Relaxed structures: Fm-3m Al(110) on P4/mmm NbIr(100)

1 cell of Al(110) on 1 of NbIr(100), with [1-10] along [010]; the film is strained by +1.4% and −3.0% in the plane and +1.3% along its normal. The learned potential PET-MAD placed the film on the substrate, for up to three pairs of terminations. DFT then relaxed up to 6 Å on each side of the interface, with the rest of the substrate held and the rest of the film rigid, and the same atoms of each slab alone.

The interface (9 Al, 5 Ir and 5 Nb atoms), relaxed in r2SCAN+rVV10:
19
Lattice="2.8529 0 0 0 3.857 0 0 0 38.4" pbc="T T F"
Nb 0 0.002 6.592
Ir 1.427 1.928 7.79
Nb 0 0.001 9.312
Ir 1.427 1.928 10.724
Nb 0 0 12.145
Ir 1.426 1.929 13.572
Nb 2.85 0 14.962
Ir 1.419 1.929 16.427
Nb 2.842 0.001 17.773
Ir 1.414 1.93 19.394
Al 2.84 0.001 20.478
Al 1.412 1.93 21.947
Al 2.838 0.002 23.31
Al 1.411 1.93 24.729
Al 2.836 0.002 26.129
Al 1.412 1.928 27.575
Al 2.839 0.001 28.969
Al 1.413 1.929 30.437
Al 2.84 0.001 31.789

The slab of P4/mmm NbIr(100) alone (5 Ir and 5 Nb atoms), relaxed in r2SCAN+rVV10:
10
Lattice="2.8529 0 0 0 3.857 0 0 0 25.6" pbc="T T F"
Nb 0 0.002 6.53
Ir 1.427 1.928 7.727
Nb 0 0.001 9.249
Ir 1.427 1.928 10.662
Nb 0 0 12.083
Ir 1.426 1.929 13.509
Nb 0 0 14.961
Ir 1.427 1.928 16.358
Nb 0.001 0.001 17.944
Ir 1.428 1.929 19.041

The strained slab of Fm-3m Al(110) alone (9 Al atoms), relaxed in r2SCAN+rVV10:
9
Lattice="2.8529 0 0 0 3.857 0 0 0 25.6" pbc="T T F"
Al 2.835 0.004 7.164
Al 1.408 1.933 8.52
Al 2.834 0.005 9.976
Al 1.407 1.934 11.323
Al 2.832 0.006 12.795
Al 1.408 1.932 14.24
Al 2.835 0.005 15.634
Al 1.409 1.933 17.103
Al 2.836 0.005 18.454

The interface (9 Al, 5 Ir and 5 Nb atoms), relaxed in r2SCAN+rVV10:
19
Lattice="2.8529 0 0 0 3.857 0 0 0 38.4" pbc="T T F"
Ir 1.43 1.931 6.518
Nb 0.001 0.006 7.673
Ir 1.427 1.929 9.223
Nb 2.851 0.003 10.647
Ir 1.426 1.929 12.081
Nb 0 0 13.507
Ir 1.425 1.928 14.905
Nb 2.851 3.856 16.318
Ir 1.422 1.928 17.761
Nb 2.847 3.856 19.135
Al 1.419 1.927 20.564
Al 2.844 3.855 21.969
Al 1.418 1.927 23.416
Al 2.844 3.855 24.813
Al 1.416 1.926 26.242
Al 2.845 3.852 27.687
Al 1.419 1.925 29.081
Al 2.846 3.853 30.55
Al 1.42 1.925 31.902

The slab of P4/mmm NbIr(100) alone (5 Ir and 5 Nb atoms), relaxed in r2SCAN+rVV10:
10
Lattice="2.8529 0 0 0 3.857 0 0 0 25.6" pbc="T T F"
Ir 1.43 1.931 6.528
Nb 0.001 0.006 7.683
Ir 1.427 1.929 9.234
Nb 2.851 0.003 10.658
Ir 1.426 1.929 12.091
Nb 0 0 13.517
Ir 1.427 1.928 14.91
Nb 0.001 0 16.339
Ir 1.429 1.928 17.801
Nb 0.003 0 19.02
